Relaxed point defects in ZnSnF4 (P-1)

Each is one defect in a periodic cell, named by the atoms that it adds and removes. Nearby atoms may have rearranged, and its site needn't be the most stable one. Unless it was free, the lattice is the bulk crystal's, which may come from another functional.

One F vacancy (F39Sn10Zn10, charge +1), loosely relaxed in r2SCAN:
59
Lattice="2.2056 7.3749 6.0167 7.1478 -3.5087 5.994 7.8752 -1.9258 -5.9658" pbc="T T T"
F 8.684 -1.469 -4.108
Sn 7.654 0.384 -3.339
Sn 10.232 -2.277 -2.608
F 4.244 -0.488 -1.783
F 9.29 -0.426 -1.767
F 8.575 2.404 -1.823
F 6.02 1.691 -0.774
F 10.926 -3.749 -0.674
F 6.57 -1.189 -0.727
F 11.508 -1.087 -0.601
Zn 5.154 0.031 -0.018
Zn 7.585 2.761 -0.017
Zn 12.507 -2.702 0.066
Zn 10.092 5.417 0.052
Zn 9.905 -0.223 0.155
F 3.616 1.181 0.713
F 8.635 1.182 0.658
F 13.576 -4.251 0.767
F 4.194 -1.559 0.849
F 9.124 3.812 0.802
F 9.04 -1.823 0.85
F 5.865 0.501 1.834
F 10.846 0.514 1.781
F 6.603 3.098 1.829
F 6.578 -2.386 1.887
F 11.575 -2.374 1.909
F 11.663 3.123 1.884
Sn 4.775 2.289 2.57
Sn 9.849 2.333 2.677
Sn 9.814 -3.162 2.771
Sn 12.431 -0.353 3.347
Sn 7.428 -0.318 3.406
Sn 7.418 5.015 3.356
F 10.607 -1.127 4.132
F 5.588 -1.148 4.173
F 6.376 1.472 4.15
F 11.426 1.492 4.151
F 5.599 4.324 4.211
F 10.645 4.289 4.209
F 8.139 -1.929 5.264
F 8.592 0.734 5.281
F 13.704 0.815 5.264
F 8.054 3.578 5.261
F 3.582 5.982 5.307
Zn 9.686 -0.799 5.976
Zn 7.083 1.95 5.996
Zn 12.189 1.947 6.024
Zn 9.638 4.56 6.055
Zn 4.912 4.823 6.076
F 11.276 0.257 6.719
F 5.61 3.129 6.709
F 6.206 0.29 6.765
F 10.597 2.965 6.759
F 8.742 -0.411 7.813
F 7.915 2.391 7.847
F 12.964 2.382 7.883
Sn 7.004 4.346 8.801
Sn 9.503 1.629 9.083
F 8.608 3.445 10.119

One F vacancy (F39Sn10Zn10, charge -1), loosely relaxed in r2SCAN:
59
Lattice="2.2056 7.3749 6.0167 7.1478 -3.5087 5.994 7.8752 -1.9258 -5.9658" pbc="T T T"
F 8.644 -1.621 -4.134
Sn 7.864 0.519 -3.517
Sn 10.213 -2.332 -2.691
F 9.295 -0.473 -1.867
F 4.24 -0.375 -1.829
F 8.477 2.369 -1.805
F 10.936 -3.82 -0.734
F 6.426 -1.174 -0.689
F 11.548 -1.161 -0.738
F 5.905 1.707 -0.696
F 10.993 1.679 -0.749
Zn 12.499 -2.752 -0.004
Zn 7.519 -2.713 0.021
Zn 10.055 -0.007 -0.033
Zn 7.542 2.714 0.021
Zn 4.959 0.068 0.056
F 13.563 -4.283 0.699
F 9.113 -1.661 0.704
F 8.584 1.159 0.718
F 3.467 1.241 0.81
F 9.158 3.742 0.761
F 6.594 -2.417 1.839
F 11.596 -2.396 1.818
F 5.795 0.498 1.841
F 10.841 0.458 1.807
F 6.667 3.077 1.851
F 11.626 3.058 1.868
Sn 9.823 2.256 2.621
Sn 9.809 -3.109 2.712
Sn 4.89 2.279 2.651
Sn 12.417 -0.424 3.366
Sn 7.517 5.203 3.398
Sn 7.612 -0.418 3.64
F 10.596 -1.243 3.973
F 5.651 -1.154 4.159
F 11.41 1.42 4.169
F 6.493 1.478 4.153
F 10.639 4.292 4.187
F 5.721 4.377 4.194
F 8.051 -1.828 5.304
F 13.715 0.794 5.312
F 8.158 3.593 5.258
F 3.751 6.271 5.285
F 8.637 0.716 5.398
Zn 12.185 1.914 6.036
Zn 7.147 2.02 5.996
Zn 4.706 4.694 5.975
Zn 2.204 7.327 5.982
F 6.171 0.339 6.631
F 10.663 3.037 6.712
F 5.673 3.141 6.728
F 11.267 0.279 6.808
F 6.253 5.779 6.781
Zn 9.335 -0.61 6.861
F 7.914 2.358 7.869
F 12.996 2.404 7.881
Sn 7.022 4.285 8.733
Sn 9.537 1.433 9.232
F 8.585 3.403 10.127

One Zn vacancy (F40Sn10Zn9, charge -2), relaxed in r2SCAN:
59
Lattice="2.2056 7.3749 6.0167 7.1478 -3.5087 5.994 7.8752 -1.9258 -5.9658" pbc="T T T"
F 8.66 -1.417 -4.132
Sn 7.623 0.399 -3.361
Sn 10.245 -2.258 -2.627
F 4.3 -0.402 -1.851
F 9.24 -0.457 -1.803
F 8.471 2.396 -1.764
F 10.916 -3.8 -0.745
F 11.489 -1.19 -0.704
F 6.577 -1.127 -0.689
F 5.972 1.73 -0.737
F 10.971 1.674 -0.688
Zn 12.521 -2.749 -0.017
Zn 5.069 -0.029 0.02
Zn 10.042 0.007 0.028
Zn 7.567 2.761 0.068
F 13.484 -4.323 0.743
F 9.117 -1.657 0.75
F 3.638 1.112 0.773
F 8.6 1.207 0.764
F 9.172 3.813 0.804
F 6.6 -2.453 1.842
F 11.616 -2.383 1.822
F 5.887 0.562 1.762
F 10.844 0.473 1.862
F 6.682 3.116 1.906
F 11.637 3.073 1.908
Sn 4.62 2.255 2.321
Sn 9.834 2.272 2.682
Sn 9.848 -3.03 2.817
Sn 7.386 4.997 3.303
Sn 12.459 -0.381 3.417
Sn 7.601 -0.313 3.711
F 10.657 -1.265 3.973
F 5.535 -1.174 4.117
F 11.425 1.43 4.193
F 10.651 4.319 4.175
F 5.62 4.394 4.197
F 6.324 1.378 4.259
F 7.876 -1.823 5.207
F 8.565 0.834 5.263
F 13.757 0.831 5.308
F 8.1 3.634 5.284
F 3.767 6.288 5.364
Zn 7.16 -3.505 5.963
Zn 7.124 1.975 6.004
Zn 9.727 4.649 6.046
Zn 4.69 4.665 6.01
Zn 12.206 1.936 6.055
F 10.655 3.025 6.683
F 5.624 3.065 6.727
F 6.235 0.211 6.761
F 11.488 0.256 6.813
F 6.316 5.68 6.769
F 7.912 2.344 7.874
F 13.024 2.406 7.89
F 8.701 -0.303 8.047
Sn 7.037 4.317 8.75
Sn 9.514 1.459 9.198
F 8.545 3.397 10.15

One Sn vacancy (F40Sn9Zn10, charge -2), loosely relaxed in r2SCAN:
59
Lattice="2.2056 7.3749 6.0167 7.1478 -3.5087 5.994 7.8752 -1.9258 -5.9658" pbc="T T T"
F 8.673 -1.573 -4.118
Sn 7.77 0.592 -3.166
Sn 10.211 -2.34 -2.758
F 4.265 -0.436 -1.861
F 8.239 2.24 -1.875
F 9.282 -0.449 -1.831
F 10.952 -3.826 -0.714
F 11.556 -1.209 -0.682
F 6.508 -1.112 -0.704
F 5.857 1.672 -0.667
F 11.054 1.599 -0.58
Zn 7.588 2.696 -0.052
Zn 7.507 -2.691 0.023
Zn 10.106 -0.014 0.01
Zn 12.541 -2.77 0.066
Zn 4.959 -0.006 0.058
F 13.478 -4.388 0.671
F 9.078 -1.619 0.75
F 8.565 1.145 0.756
F 3.49 1.18 0.782
F 9.161 3.722 0.78
F 6.631 3.076 1.816
F 11.507 -2.415 1.869
F 6.596 -2.314 1.86
F 10.764 0.42 1.932
F 5.77 0.491 1.885
F 11.622 3.056 1.926
Sn 9.775 2.292 2.606
Sn 9.703 -3.239 2.677
Sn 4.793 2.425 2.676
Sn 7.361 -0.354 3.372
Sn 12.361 -0.399 3.405
Sn 7.507 5.132 3.377
F 5.68 4.318 4.108
F 5.577 -1.074 4.166
F 10.563 -1.149 4.212
F 6.432 1.537 4.152
F 11.405 1.45 4.196
F 10.657 4.31 4.206
F 8.148 3.652 5.229
F 8.057 -1.776 5.253
F 8.681 0.819 5.275
F 13.686 0.751 5.276
F 3.867 6.356 5.389
Zn 9.641 -0.758 6.039
Zn 12.211 1.935 6.012
Zn 7.182 1.967 6.019
Zn 4.68 4.668 5.961
Zn 2.254 7.34 5.986
F 6.237 0.281 6.737
F 5.642 3.061 6.656
F 6.267 5.723 6.698
F 11.287 0.281 6.751
F 10.763 3.139 6.764
F 8.796 -0.479 7.843
F 8.017 2.438 7.755
F 12.955 2.346 7.891
Sn 7.139 4.029 8.803
F 8.621 3.541 10.182

One interstitial F atom (F41Sn10Zn10, charge +1), loosely relaxed in r2SCAN:
61
Lattice="2.2056 7.3749 6.0167 7.1478 -3.5087 5.994 7.8752 -1.9258 -5.9658" pbc="T T T"
F 8.581 -1.611 -4.109
Sn 7.674 0.329 -3.353
Sn 10.285 -2.295 -2.578
F 4.162 -0.552 -1.832
F 9.184 -0.537 -1.794
F 8.349 2.05 -1.765
F 10.962 -3.774 -0.774
F 5.826 1.571 -0.807
F 10.837 1.734 -0.825
F 6.428 -1.212 -0.749
F 11.451 -1.127 -0.681
Zn 12.523 -2.689 -0.003
Zn 4.913 -0.049 -0.002
F 9.149 3.711 0.04
Zn 9.91 -0.044 0.061
Zn 7.292 2.563 0.108
F 13.479 -4.294 0.701
F 3.449 1.133 0.727
F 9.009 -1.689 0.762
F 8.454 1.132 0.765
F 6.482 -2.409 1.758
F 11.532 -2.397 1.832
F 10.803 0.43 1.822
F 5.765 0.499 1.785
F 11.597 2.998 1.775
F 6.584 3.096 1.895
Sn 9.664 -3.309 2.545
Sn 4.649 2.447 2.579
Sn 9.919 2.241 2.872
Sn 12.342 -0.59 3.243
Sn 7.293 -0.314 3.213
Sn 7.413 5.056 3.42
F 5.507 -1.102 4.077
F 10.538 -1.132 4.112
F 11.474 1.471 4.123
Sn 2.03 5.222 4.086
F 6.415 1.45 4.152
F 10.664 4.195 4.159
F 5.652 4.215 4.274
F 13.76 0.698 5.231
F 3.61 6.135 5.2
F 8.072 -1.704 5.273
F 8.832 0.915 5.314
F 8.129 3.534 5.351
Zn 7.216 -3.288 6.003
Zn 9.688 -0.738 5.971
Zn 7.222 1.855 5.973
Zn 12.314 1.876 5.977
Zn 4.736 4.57 6.02
Zn 9.695 4.615 5.988
F 11.417 0.14 6.641
F 6.243 0.273 6.716
F 10.837 3.095 6.662
F 5.837 3.055 6.829
F 6.21 5.694 6.814
F 8.743 -0.564 7.833
F 13.044 2.336 7.823
F 8.032 2.204 8.37
Sn 6.899 4.262 8.634
F 10.592 1.436 8.813
F 8.792 3.716 10.105

One interstitial F atom (F41Sn10Zn10, charge -1), loosely relaxed in r2SCAN:
61
Lattice="2.2056 7.3749 6.0167 7.1478 -3.5087 5.994 7.8752 -1.9258 -5.9658" pbc="T T T"
Zn 7.871 -1.928 -5.911
F 8.665 -1.445 -4.073
Sn 7.618 0.419 -3.239
Sn 10.229 -2.304 -2.606
F 4.233 -0.509 -1.831
F 9.28 -0.442 -1.774
F 8.398 2.301 -1.787
F 10.95 -3.73 -0.677
F 6.52 -1.181 -0.709
F 5.989 1.575 -0.686
F 10.991 1.651 -0.708
F 11.541 -1.137 -0.598
Zn 12.54 -2.717 0.093
Zn 5.038 -0.044 0.051
Zn 10.042 -0.006 0.09
Zn 7.529 2.704 0.067
F 13.532 -4.284 0.823
F 9.073 -1.686 0.789
F 8.539 1.148 0.781
F 3.598 1.238 0.784
F 9.102 3.785 0.8
F 11.544 3.209 1.789
F 11.569 -2.451 1.871
F 6.565 -2.388 1.885
F 5.884 0.338 1.868
F 10.766 0.504 1.923
F 6.515 3.01 1.874
F 3.961 3.979 1.924
Sn 9.79 -3.176 2.693
Sn 9.861 2.35 2.713
Sn 4.761 2.194 2.844
Sn 7.398 5.008 3.349
Sn 7.399 -0.408 3.354
Sn 12.287 -0.383 3.624
F 10.367 -1.389 3.961
F 11.645 1.843 3.954
F 5.575 -1.101 4.196
F 6.546 1.449 4.21
F 5.606 4.242 4.189
F 10.6 4.363 4.19
F 13.823 0.841 5.319
F 8.1 3.592 5.329
F 3.732 6.283 5.338
F 8.051 -1.814 5.356
F 8.741 0.814 5.396
F 11.423 0.097 5.591
Zn 12.236 1.939 5.998
Zn 4.691 4.66 6.028
Zn 9.646 -0.796 6.065
Zn 7.182 1.932 6.079
Zn 9.692 4.624 6.061
F 10.683 2.994 6.649
F 5.663 3.09 6.748
F 6.248 0.267 6.81
F 6.25 5.745 6.759
F 13.064 2.34 7.821
F 8.693 -0.421 7.896
F 7.9 2.404 7.924
Sn 6.963 4.241 8.776
Sn 9.568 1.559 9.38
F 8.484 3.58 10.245

One interstitial Zn atom (F40Sn10Zn11, charge +2), loosely relaxed in r2SCAN:
61
Lattice="2.2056 7.3749 6.0167 7.1478 -3.5087 5.994 7.8752 -1.9258 -5.9658" pbc="T T T"
F 8.574 -1.614 -4.13
Sn 7.728 0.405 -3.21
Sn 10.402 -2.301 -2.244
F 4.294 -0.43 -1.861
F 8.479 2.33 -1.881
F 9.259 -0.481 -1.774
F 6.633 -1.152 -0.776
F 10.919 1.57 -0.767
F 5.994 1.707 -0.81
F 10.958 -3.689 -0.666
F 11.47 -1.162 -0.663
Zn 5.232 0.019 -0.087
Zn 7.522 2.751 -0.002
Zn 12.608 -2.624 0.128
Zn 9.898 0.058 0.107
F 3.844 -1.431 0.607
F 3.629 1.227 0.609
Zn 2.284 -0.154 0.749
F 9.1 3.771 0.707
F 13.38 -4.277 0.848
F 9.087 -1.679 0.776
F 8.379 1.132 0.793
F 6.464 -2.294 1.789
F 5.763 0.439 1.836
F 6.583 3.125 1.847
F 11.682 3.105 1.805
F 11.59 -2.27 1.898
F 10.801 0.535 1.866
Sn 9.776 -3.097 2.652
Sn 4.82 2.413 2.727
Sn 9.889 2.436 2.764
Sn 7.309 -0.33 3.178
Sn 12.386 -0.352 3.275
Sn 7.411 5.077 3.288
F 10.591 -1.071 4.132
F 6.366 1.498 4.104
F 5.585 4.255 4.119
F 5.621 -1.153 4.245
F 11.45 1.545 4.172
F 10.743 4.251 4.275
F 8.637 0.782 5.184
F 13.764 0.877 5.291
F 8.118 3.599 5.275
F 3.648 6.147 5.351
F 8.322 -2.143 5.547
Zn 9.707 -0.639 5.937
Zn 4.618 4.428 5.936
Zn 7.208 1.938 5.957
Zn 12.232 1.941 6.035
Zn 16.878 1.976 5.971
Zn 9.687 4.608 6.047
F 5.751 3.088 6.747
F 6.309 0.304 6.772
F 11.258 0.324 6.761
F 10.719 3.079 6.799
F 7.988 2.375 7.841
F 8.812 -0.447 7.862
F 12.992 2.417 7.873
Sn 6.975 4.171 8.704
Sn 9.534 1.49 9.192
F 8.581 3.446 10.068

One interstitial Sn atom (F40Sn11Zn10, charge +4), relaxed in r2SCAN:
61
Lattice="2.2056 7.3749 6.0167 7.1478 -3.5087 5.994 7.8752 -1.9258 -5.9658" pbc="T T T"
F 8.698 -1.489 -4.162
Sn 7.625 0.55 -3.407
Sn 9.995 -2.341 -2.769
F 4.302 -0.438 -1.853
F 9.346 -0.515 -1.802
F 8.496 2.369 -1.801
F 10.872 -3.525 -0.97
F 10.963 1.739 -0.767
F 6.512 -1.141 -0.663
F 5.911 1.749 -0.748
F 11.792 -0.919 -0.627
Zn 4.98 0.112 -0.014
Zn 9.974 0.065 0.014
Zn 7.462 2.791 0.046
Zn 12.525 -2.712 0.081
Zn 7.6 -2.641 0.165
F 13.534 -4.259 0.72
F 3.477 1.169 0.779
F 8.488 1.217 0.782
F 9.164 3.737 0.75
F 9.16 -1.567 0.857
F 10.864 0.645 1.744
F 11.591 -2.509 1.821
F 6.543 3.141 1.835
F 6.64 -2.349 1.947
F 5.797 0.352 1.851
F 11.718 3.337 2.017
Sn 4.712 3.767 2.47
Sn 9.684 2.278 2.559
Sn 9.832 -3.094 2.78
Sn 4.513 1.087 3.289
Sn 7.579 -0.471 3.365
Sn 12.411 -0.303 3.42
Sn 7.802 5.138 3.651
F 10.53 -1.169 4.095
F 5.439 -0.786 4.102
F 11.385 1.519 4.083
F 6.38 1.531 4.165
F 5.709 4.37 4.24
F 10.562 4.372 4.189
F 7.997 -1.88 5.166
F 8.632 0.704 5.206
F 13.647 0.874 5.245
F 3.631 6.153 5.193
F 8.173 3.677 5.355
Zn 12.207 2.171 5.778
Zn 9.596 -0.867 5.987
Zn 7.272 1.935 6.012
Zn 17.167 1.917 6.046
Zn 4.692 4.691 6.075
F 11.212 0.361 6.529
F 10.79 3.14 6.719
F 6.304 0.28 6.779
F 5.81 3.162 6.756
F 6.266 5.773 6.781
F 8.797 -0.408 7.847
F 12.756 2.043 7.877
F 8.093 2.342 7.886
Sn 6.955 4.222 8.521
Sn 9.503 1.609 9.494
F 8.586 3.332 10.165

One interstitial Sn atom (F40Sn11Zn10, charge +2), loosely relaxed in r2SCAN:
61
Lattice="2.2056 7.3749 6.0167 7.1478 -3.5087 5.994 7.8752 -1.9258 -5.9658" pbc="T T T"
F 8.691 -1.501 -4.168
Sn 7.764 0.488 -3.265
Sn 9.969 -2.626 -2.841
F 8.452 2.383 -1.881
F 9.397 -0.563 -1.842
F 4.329 -0.4 -1.814
F 5.929 1.718 -0.779
F 10.942 -3.54 -0.647
F 6.523 -1.144 -0.605
F 11.832 -0.942 -0.364
Zn 7.463 2.818 -0.098
Zn 10.018 -0.008 -0.03
Zn 5.018 0.124 0.057
Zn 7.585 -2.7 0.195
Zn 12.589 -2.728 0.201
F 8.53 1.209 0.638
F 3.488 1.182 0.747
F 9.114 3.745 0.676
F 13.537 -4.302 0.815
F 9.139 -1.623 0.847
F 11.432 3.121 1.732
F 10.728 0.492 1.807
F 6.701 3.144 1.752
F 5.869 0.326 1.884
F 11.655 -2.424 1.967
F 6.605 -2.336 1.966
Sn 4.815 3.802 2.323
Sn 9.556 2.236 2.436
Sn 9.888 -3.125 2.82
Sn 12.336 -0.263 3.323
Sn 7.546 -0.44 3.382
Sn 4.473 1.105 3.418
Sn 7.821 5.144 3.699
F 11.429 1.665 3.954
F 10.501 -1.157 4.08
F 5.54 -0.86 4.206
F 6.432 1.556 4.218
F 10.439 4.337 4.21
F 5.814 4.455 4.278
F 13.676 0.911 5.144
F 3.138 3.593 5.137
F 8.017 -1.853 5.187
F 3.653 6.249 5.234
F 8.636 0.74 5.272
F 8.135 3.678 5.395
Zn 12.192 2.173 5.732
Zn 9.62 -0.837 5.988
Zn 17.166 1.946 6.048
Zn 4.663 4.67 5.982
Zn 7.218 1.938 6.059
F 11.3 0.362 6.267
F 10.693 3.031 6.723
F 5.719 3.161 6.778
F 6.245 5.773 6.762
F 6.353 0.267 6.876
F 12.866 2.163 7.806
F 8.859 -0.416 7.858
F 7.936 2.467 7.887
Sn 6.876 4.316 8.56
Sn 9.473 1.77 9.42
F 8.458 3.491 10.2

Sn in place of one Zn atom (F40Sn11Zn9, charge +2), loosely relaxed in r2SCAN:
60
Lattice="2.2056 7.3749 6.0167 7.1478 -3.5087 5.994 7.8752 -1.9258 -5.9658" pbc="T T T"
F 8.555 -1.522 -4.147
Sn 7.654 0.512 -3.014
Sn 10.351 -2.338 -2.449
F 8.476 2.313 -1.883
F 4.209 -0.486 -1.826
F 9.208 -0.429 -1.801
F 5.97 1.592 -0.8
F 10.958 -3.703 -0.711
F 6.484 -1.16 -0.73
F 11.478 -1.112 -0.735
F 10.954 1.683 -0.695
Zn 7.512 -2.717 0.013
Zn 12.573 -2.605 0.019
Sn 0.001 0 0
Zn 4.944 -0.002 -0.013
Zn 7.454 2.669 0.046
Zn 10.007 0.067 0.075
F 13.425 -4.396 0.572
F 9.111 -1.648 0.729
F 3.501 1.179 0.731
F 9.153 3.813 0.686
F 8.482 1.169 0.753
F 6.556 -2.327 1.826
F 11.633 -2.333 1.846
F 5.768 0.442 1.827
F 10.803 0.44 1.929
F 11.629 3.026 1.89
F 6.592 3.066 1.865
Sn 9.797 -3.126 2.595
Sn 4.82 2.343 2.731
Sn 9.903 2.282 2.898
Sn 7.328 -0.342 3.145
Sn 12.411 -0.403 3.31
Sn 7.435 5.066 3.445
F 6.427 1.5 4.112
F 5.602 -1.086 4.153
F 10.638 -1.127 4.177
F 11.463 1.497 4.214
F 5.597 4.273 4.196
F 10.675 4.266 4.216
F 8.749 0.771 5.289
F 13.731 0.761 5.311
F 8.12 3.588 5.313
F 8.079 -1.874 5.357
F 3.805 6.335 5.471
Zn 9.777 -0.73 5.996
Zn 7.224 1.873 5.966
Zn 4.657 4.544 6.024
Zn 12.286 1.941 6.055
F 6.276 0.258 6.737
F 11.261 0.347 6.841
F 5.754 3.052 6.777
F 10.747 3.1 6.772
F 6.273 5.642 6.754
F 8.023 2.369 7.842
F 8.756 -0.374 7.924
F 13.02 2.425 7.869
Sn 6.88 4.278 8.491
Sn 9.577 1.427 9.054
F 8.678 3.461 10.191
